Relaxed structures from a DFT study of As on Si's site at the Lomer edge dislocation in Si (Fd-3m)

They can include metastable forms and reference structures, such as a clean host or a free molecule. Learned potentials proposed many of the starting structures, and made any amorphous part.

The defect in the dipole's cell (AsSi559, charge +1), relaxed in r2SCAN:
560
Lattice="19.118 -19.3038 -1.9265 19.1181 19.3038 1.9234 0 0 15.3992" pbc="T T T"
Si 19.198 -17.249 -0.001
Si 21.214 -15.866 -0.002
Si 17.39 -15.841 -0.002
Si 15.893 -11.68 -0.001
Si 19.627 -11.741 -0.002
Si 23.468 -11.734 -0.002
Si 12.127 -11.554 -0.001
Si 25.448 -10.37 -0.002
Si 10.195 -10.29 -0.001
Si 14.051 -10.291 -0.001
Si 17.783 -10.319 -0.001
Si 21.55 -10.347 -0.002
Si 8.271 -6.472 -0.001
Si 12.112 -6.472 -0.001
Si 15.823 -6.31 -0.001
Si 19.528 -6.197 -0.002
Si 23.399 -6.171 -0.002
Si 27.356 -6.038 -0.002
Si 31.277 -6.035 -0.002
Si 10.192 -5.238 -0.001
Si 6.489 -5.022 -0.001
Si 13.895 -5.023 -0.001
Si 17.577 -4.817 -0.002
Si 21.395 -4.814 -0.002
Si 25.291 -4.746 -0.003
Si 33.338 -4.739 -0.002
Si 29.315 -4.572 -0.002
Si 9.001 -1.243 -0.001
Si 11.383 -1.245 -0.001
Si 5.409 -0.766 0
Si 14.972 -0.77 -0.002
Si 1.539 -0.709 0
Si 18.819 -0.732 -0.001
Si 22.823 -0.72 -0.002
Si 35.904 -0.666 -0.003
Si 26.681 -0.549 -0.002
Si 31.964 -0.544 -0.003
Si 18.849 -18.592 1.924
Si 17.579 -14.486 1.923
Si 21.394 -14.496 1.923
Si 19.53 -13.107 1.923
Si 23.394 -13.136 1.923
Si 15.827 -12.992 1.924
Si 10.193 -9.011 1.924
Si 14.049 -9.008 1.924
Si 17.781 -8.984 1.923
Si 21.55 -8.957 1.923
Si 25.45 -8.935 1.923
Si 29.313 -8.927 1.923
Si 8.261 -7.747 1.924
Si 12.125 -7.746 1.924
Si 15.893 -7.622 1.924
Si 19.626 -7.563 1.924
Si 23.469 -7.572 1.923
Si 27.376 -7.484 1.923
Si 10.191 -3.993 1.924
Si 6.582 -3.721 1.924
Si 13.8 -3.723 1.924
Si 17.383 -3.455 1.917
Si 21.214 -3.447 1.923
Si 25.178 -3.351 1.924
Si 33.465 -3.342 1.923
Si 29.32 -3.112 1.923
Si 8.504 -2.477 1.924
Si 11.88 -2.477 1.925
Si 4.985 -2.098 1.925
Si 15.395 -2.098 1.925
Si 19.203 -2.055 1.935
Si 35.57 -2.019 1.922
Si 27.065 -1.896 1.926
Si 31.571 -1.893 1.923
Si 7.935 1.895 1.924
Si 12.442 1.895 1.925
Si 3.936 2.021 1.925
Si 16.437 2.021 1.93
Si 24.114 2.1 1.933
Si 34.521 2.101 1.922
Si 27.628 2.479 1.923
Si 31.004 2.48 1.924
Si 10.188 3.112 1.924
Si 6.041 3.343 1.924
Si 14.333 3.346 1.925
Si 18.266 3.449 1.921
Si 22.136 3.471 1.919
Si 25.708 3.727 1.923
Si 32.926 3.725 1.922
Si 29.315 3.996 1.923
Si 8.256 7.483 1.924
Si 12.129 7.484 1.924
Si 16.035 7.574 1.925
Si 19.879 7.569 1.925
Si 23.613 7.627 1.923
Si 27.381 7.749 1.923
Si 10.192 8.927 1.924
Si 14.054 8.937 1.924
Si 17.953 8.96 1.924
Si 21.724 8.988 1.923
Si 25.458 9.012 1.923
Si 23.679 12.995 1.923
Si 16.112 13.138 1.924
Si 19.975 13.11 1.924
Si 18.112 14.499 1.924
Si 21.927 14.489 1.923
Si 23.061 -2.042 1.95
Si 20.306 2.097 1.98
Si 19.198 -17.249 3.848
Si 21.214 -15.866 3.848
Si 17.39 -15.841 3.848
Si 15.893 -11.679 3.849
Si 19.627 -11.74 3.848
Si 23.468 -11.734 3.847
Si 12.127 -11.554 3.849
Si 25.448 -10.37 3.848
Si 10.195 -10.29 3.849
Si 14.051 -10.291 3.849
Si 17.783 -10.319 3.849
Si 21.55 -10.347 3.848
Si 8.271 -6.473 3.849
Si 12.112 -6.472 3.849
Si 15.825 -6.306 3.846
Si 19.528 -6.196 3.848
Si 23.398 -6.169 3.848
Si 27.355 -6.037 3.848
Si 31.277 -6.035 3.848
Si 10.191 -5.238 3.849
Si 6.489 -5.022 3.849
Si 13.896 -5.023 3.849
Si 17.579 -4.811 3.847
Si 33.338 -4.739 3.848
Si 29.315 -4.572 3.849
Si 8.999 -1.244 3.849
Si 11.38 -1.245 3.85
Si 5.408 -0.765 3.85
Si 1.539 -0.709 3.85
Si 35.904 -0.666 3.847
Si 31.964 -0.543 3.848
Si 7.542 0.545 3.849
Si 12.835 0.546 3.85
Si 3.602 0.668 3.85
Si 34.098 0.768 3.847
Si 28.127 1.247 3.848
Si 30.508 1.246 3.849
Si 10.191 4.572 3.849
Si 6.168 4.741 3.849
Si 25.611 5.026 3.849
Si 33.017 5.025 3.847
Si 29.315 5.241 3.848
Si 8.229 6.036 3.849
Si 12.151 6.037 3.849
Si 16.104 6.17 3.849
Si 19.975 6.2 3.848
Si 23.682 6.311 3.846
Si 27.394 6.475 3.848
Si 31.235 6.475 3.847
Si 17.955 10.349 3.85
Si 21.723 10.323 3.849
Si 25.455 10.295 3.848
Si 14.058 10.371 3.849
Si 16.037 11.735 3.849
Si 19.878 11.743 3.849
Si 23.613 11.683 3.848
Si 12.131 11.821 3.849
Si 22.116 15.844 3.849
Si 18.292 15.869 3.849
Si 20.308 17.252 3.848
Si 21.394 -4.812 3.853
Si 25.291 -4.745 3.852
Si 14.968 -0.765 3.85
Si 18.838 -0.71 3.855
Si 22.732 -0.666 3.857
Si 26.673 -0.545 3.85
Si 16.775 0.668 3.853
Si 20.658 0.694 3.862
Si 24.54 0.765 3.854
Si 14.214 4.742 3.851
Si 18.11 4.813 3.855
Si 21.925 4.819 3.854
Si 18.849 -18.592 5.773
Si 17.579 -14.485 5.773
Si 21.394 -14.496 5.773
Si 19.53 -13.107 5.773
Si 23.394 -13.135 5.772
Si 15.827 -12.991 5.774
Si 10.193 -9.011 5.774
Si 14.05 -9.006 5.772
Si 17.781 -8.983 5.773
Si 21.55 -8.956 5.772
Si 25.449 -8.935 5.772
Si 29.313 -8.927 5.772
Si 8.26 -7.748 5.774
Si 12.125 -7.746 5.774
Si 15.895 -7.619 5.772
Si 19.626 -7.562 5.773
Si 23.469 -7.571 5.773
Si 27.376 -7.484 5.773
Si 10.191 -3.993 5.774
Si 6.581 -3.722 5.774
Si 13.801 -3.722 5.774
Si 17.384 -3.459 5.774
Si 21.215 -3.437 5.774
Si 25.168 -3.342 5.773
Si 33.465 -3.342 5.773
Si 29.318 -3.11 5.773
Si 8.502 -2.477 5.774
Si 11.879 -2.478 5.774
Si 4.984 -2.098 5.775
Si 15.396 -2.098 5.774
Si 19.197 -2.057 5.777
Si 23.058 -2.026 5.778
Si 35.569 -2.019 5.772
Si 27.063 -1.896 5.774
Si 31.571 -1.893 5.773
Si 7.936 1.895 5.774
Si 12.443 1.896 5.774
Si 3.936 2.021 5.774
Si 16.444 2.024 5.776
Si 20.305 2.062 5.776
Si 24.109 2.101 5.776
Si 34.522 2.101 5.772
Si 27.627 2.48 5.772
Si 31.004 2.48 5.773
Si 10.188 3.111 5.774
Si 6.041 3.343 5.774
Si 14.337 3.343 5.775
Si 18.285 3.438 5.776
Si 22.121 3.459 5.775
Si 25.706 3.724 5.773
Si 32.926 3.725 5.772
Si 29.316 3.995 5.773
Si 8.256 7.483 5.774
Si 12.129 7.484 5.774
Si 16.036 7.572 5.774
Si 19.878 7.566 5.775
Si 23.611 7.623 5.772
Si 27.381 7.749 5.773
Si 10.192 8.927 5.774
Si 14.055 8.935 5.774
Si 17.954 8.958 5.774
Si 21.723 8.986 5.773
Si 25.456 9.009 5.772
Si 23.679 12.995 5.773
Si 16.112 13.137 5.774
Si 19.975 13.11 5.774
Si 18.112 14.498 5.774
Si 21.927 14.488 5.773
Si 19.198 -17.249 7.698
Si 21.214 -15.866 7.697
Si 17.39 -15.841 7.698
Si 15.893 -11.679 7.698
Si 19.627 -11.74 7.698
Si 23.468 -11.733 7.697
Si 12.128 -11.553 7.698
Si 25.447 -10.369 7.697
Si 10.195 -10.29 7.699
Si 14.052 -10.289 7.698
Si 17.783 -10.318 7.698
Si 21.55 -10.346 7.697
Si 8.271 -6.473 7.699
Si 12.112 -6.471 7.698
Si 15.824 -6.309 7.698
Si 19.528 -6.195 7.698
Si 23.398 -6.168 7.697
Si 27.353 -6.035 7.697
Si 31.277 -6.035 7.697
Si 10.191 -5.238 7.699
Si 6.489 -5.023 7.699
Si 13.896 -5.023 7.698
Si 17.576 -4.816 7.698
Si 21.395 -4.81 7.698
Si 25.29 -4.742 7.697
Si 33.338 -4.739 7.697
Si 29.315 -4.572 7.697
Si 8.999 -1.244 7.699
Si 11.38 -1.245 7.699
Si 5.408 -0.765 7.699
Si 14.97 -0.764 7.698
Si 1.539 -0.709 7.699
Si 18.844 -0.708 7.698
Si 22.725 -0.665 7.697
Si 35.904 -0.666 7.697
Si 26.67 -0.544 7.698
Si 31.964 -0.543 7.697
Si 7.542 0.545 7.699
Si 12.836 0.545 7.699
Si 3.602 0.668 7.699
Si 16.778 0.667 7.698
Si 20.656 0.707 7.698
Si 24.535 0.764 7.698
Si 34.098 0.768 7.697
Si 28.126 1.246 7.696
Si 30.507 1.246 7.698
Si 10.191 4.572 7.699
Si 6.168 4.741 7.699
Si 14.214 4.742 7.699
Si 18.109 4.812 7.698
Si 21.928 4.818 7.698
Si 25.611 5.026 7.697
Si 33.017 5.026 7.697
Si 29.315 5.241 7.698
Si 8.229 6.036 7.699
Si 12.152 6.036 7.699
Si 16.106 6.169 7.699
Si 19.975 6.196 7.698
Si 23.682 6.311 7.697
Si 27.394 6.474 7.698
Si 31.236 6.476 7.697
Si 17.955 10.349 7.699
Si 21.723 10.321 7.698
Si 25.454 10.293 7.698
Si 14.058 10.37 7.699
Si 16.037 11.735 7.699
Si 19.878 11.742 7.698
Si 23.612 11.682 7.697
Si 12.131 11.821 7.699
Si 22.116 15.844 7.698
Si 18.291 15.869 7.699
Si 20.308 17.251 7.698
Si 18.849 -18.592 9.623
Si 17.579 -14.485 9.623
Si 21.394 -14.496 9.622
Si 19.53 -13.107 9.622
Si 23.394 -13.136 9.622
Si 15.827 -12.991 9.623
Si 10.194 -9.01 9.623
Si 14.05 -9.006 9.624
Si 17.782 -8.983 9.623
Si 21.55 -8.956 9.622
Si 25.449 -8.935 9.622
Si 29.313 -8.926 9.622
Si 8.261 -7.746 9.624
Si 12.125 -7.745 9.623
Si 15.895 -7.619 9.625
Si 19.626 -7.562 9.622
Si 23.469 -7.571 9.621
Si 27.376 -7.484 9.621
Si 10.191 -3.993 9.623
Si 6.581 -3.722 9.624
Si 13.801 -3.722 9.623
Si 17.384 -3.459 9.622
Si 21.215 -3.437 9.621
Si 25.168 -3.342 9.62
Si 33.465 -3.342 9.622
Si 29.318 -3.11 9.622
Si 8.502 -2.478 9.623
Si 11.879 -2.478 9.623
Si 4.985 -2.098 9.624
Si 15.397 -2.098 9.621
Si 19.196 -2.057 9.619
Si 23.058 -2.026 9.617
Si 35.569 -2.019 9.622
Si 27.063 -1.896 9.621
Si 31.571 -1.893 9.622
Si 7.936 1.895 9.623
Si 12.443 1.896 9.623
Si 3.936 2.021 9.624
Si 16.444 2.024 9.62
Si 20.305 2.062 9.619
Si 24.109 2.101 9.62
Si 34.522 2.101 9.621
Si 27.627 2.48 9.62
Si 31.004 2.48 9.622
Si 10.188 3.111 9.623
Si 6.041 3.343 9.624
Si 14.337 3.343 9.623
Si 18.285 3.438 9.621
Si 22.121 3.46 9.622
Si 25.705 3.724 9.621
Si 32.926 3.725 9.622
Si 29.316 3.995 9.622
Si 8.256 7.484 9.624
Si 12.129 7.484 9.623
Si 16.036 7.572 9.623
Si 19.878 7.566 9.622
Si 23.611 7.623 9.623
Si 27.381 7.749 9.622
Si 10.192 8.927 9.624
Si 14.055 8.935 9.624
Si 17.954 8.958 9.624
Si 21.724 8.986 9.623
Si 25.456 9.009 9.623
Si 23.679 12.994 9.622
Si 16.111 13.137 9.624
Si 19.975 13.11 9.623
Si 18.112 14.498 9.623
Si 21.927 14.488 9.623
Si 19.198 -17.249 11.548
Si 21.214 -15.866 11.547
Si 17.39 -15.841 11.547
Si 15.893 -11.679 11.548
Si 19.627 -11.74 11.547
Si 23.468 -11.734 11.547
Si 12.127 -11.554 11.548
Si 25.447 -10.37 11.547
Si 10.195 -10.29 11.548
Si 14.051 -10.291 11.548
Si 17.783 -10.319 11.548
Si 21.55 -10.347 11.547
Si 8.271 -6.472 11.549
Si 12.113 -6.471 11.548
Si 19.528 -6.196 11.548
Si 23.398 -6.169 11.547
Si 27.355 -6.036 11.547
Si 31.277 -6.035 11.547
Si 10.192 -5.237 11.549
Si 6.489 -5.022 11.549
Si 13.896 -5.022 11.548
Si 17.579 -4.811 11.549
Si 21.394 -4.811 11.543
Si 25.291 -4.744 11.542
Si 33.338 -4.739 11.547
Si 29.315 -4.572 11.546
Si 8.999 -1.244 11.548
Si 11.38 -1.245 11.548
Si 5.408 -0.765 11.549
Si 14.968 -0.765 11.546
Si 1.539 -0.709 11.549
Si 18.838 -0.71 11.541
Si 22.732 -0.666 11.538
Si 35.904 -0.666 11.546
Si 26.673 -0.545 11.545
Si 31.964 -0.543 11.546
Si 7.543 0.545 11.548
Si 12.835 0.546 11.547
Si 3.602 0.668 11.549
Si 16.775 0.668 11.543
Si 20.657 0.694 11.534
Si 24.54 0.765 11.542
Si 34.098 0.768 11.546
Si 28.127 1.247 11.545
Si 30.508 1.246 11.547
Si 10.19 4.572 11.548
Si 6.168 4.741 11.549
Si 14.213 4.742 11.547
Si 18.111 4.814 11.541
Si 21.925 4.819 11.543
Si 25.611 5.026 11.545
Si 33.017 5.026 11.547
Si 29.315 5.241 11.546
Si 8.229 6.036 11.549
Si 12.151 6.037 11.548
Si 16.104 6.17 11.549
Si 19.975 6.2 11.548
Si 23.682 6.311 11.549
Si 27.394 6.475 11.547
Si 31.236 6.476 11.546
Si 17.955 10.349 11.548
Si 21.723 10.323 11.547
Si 25.456 10.295 11.547
Si 14.057 10.371 11.548
Si 16.037 11.735 11.549
Si 19.878 11.743 11.548
Si 23.613 11.683 11.547
Si 12.131 11.822 11.548
Si 22.116 15.844 11.548
Si 18.291 15.869 11.548
Si 20.308 17.251 11.548
Si 15.826 -6.306 11.551
Si 23.061 -2.042 13.445
Si 20.305 2.097 13.416
Si 18.849 -18.592 13.473
Si 17.579 -14.486 13.472
Si 21.394 -14.496 13.472
Si 19.53 -13.107 13.472
Si 23.394 -13.136 13.472
Si 15.827 -12.992 13.473
Si 10.193 -9.01 13.473
Si 14.049 -9.008 13.473
Si 17.781 -8.984 13.473
Si 21.55 -8.957 13.472
Si 25.45 -8.935 13.472
Si 29.313 -8.927 13.472
Si 8.261 -7.746 13.474
Si 12.125 -7.746 13.473
Si 15.893 -7.621 13.473
Si 19.626 -7.564 13.472
Si 23.469 -7.572 13.471
Si 27.376 -7.484 13.471
Si 10.191 -3.992 13.474
Si 6.582 -3.721 13.474
Si 13.8 -3.723 13.473
Si 17.383 -3.455 13.478
Si 21.214 -3.446 13.472
Si 25.178 -3.351 13.471
Si 33.465 -3.342 13.472
Si 29.32 -3.112 13.472
Si 8.504 -2.477 13.474
Si 11.88 -2.477 13.473
Si 4.985 -2.098 13.474
Si 15.395 -2.097 13.471
Si 19.203 -2.055 13.461
Si 35.57 -2.019 13.471
Si 27.065 -1.895 13.469
Si 31.571 -1.893 13.472
Si 7.935 1.895 13.473
Si 12.441 1.895 13.473
Si 3.936 2.021 13.474
Si 16.437 2.022 13.466
Si 24.114 2.101 13.464
Si 34.521 2.101 13.471
Si 27.628 2.479 13.469
Si 31.004 2.48 13.472
Si 10.187 3.112 13.473
Si 6.041 3.343 13.473
Si 14.332 3.346 13.473
Si 18.266 3.449 13.476
Si 22.136 3.471 13.478
Si 25.708 3.728 13.471
Si 32.925 3.725 13.472
Si 29.316 3.996 13.472
Si 8.256 7.484 13.473
Si 12.129 7.484 13.473
Si 16.035 7.574 13.472
Si 19.879 7.569 13.471
Si 23.613 7.627 13.471
Si 27.382 7.749 13.472
Si 10.192 8.928 13.473
Si 14.054 8.937 13.473
Si 17.953 8.96 13.473
Si 21.724 8.988 13.472
Si 25.458 9.012 13.472
Si 23.68 12.995 13.472
Si 16.112 13.138 13.474
Si 19.975 13.11 13.473
Si 18.112 14.499 13.473
Si 21.927 14.489 13.473
Si 7.543 0.545 15.399
Si 12.837 0.547 15.398
Si 3.602 0.668 15.399
Si 16.77 0.681 15.398
As 20.675 0.721 15.399
Si 24.555 0.791 15.398
Si 34.098 0.768 15.396
Si 28.128 1.25 15.396
Si 30.509 1.247 15.397
Si 10.19 4.573 15.398
Si 6.168 4.741 15.398
Si 14.213 4.742 15.398
Si 18.108 4.822 15.398
Si 21.928 4.829 15.398
Si 25.612 5.026 15.397
Si 33.017 5.025 15.397
Si 29.315 5.24 15.397
Si 8.229 6.036 15.398
Si 12.15 6.037 15.398
Si 16.101 6.174 15.398
Si 19.975 6.204 15.398
Si 23.686 6.316 15.397
Si 27.395 6.475 15.397
Si 31.235 6.476 15.396
Si 17.955 10.35 15.398
Si 21.723 10.323 15.397
Si 25.456 10.295 15.397
Si 14.057 10.371 15.399
Si 16.037 11.736 15.398
Si 19.878 11.744 15.398
Si 23.613 11.683 15.397
Si 12.131 11.822 15.398
Si 22.116 15.844 15.398
Si 18.292 15.869 15.398
Si 20.308 17.252 15.398
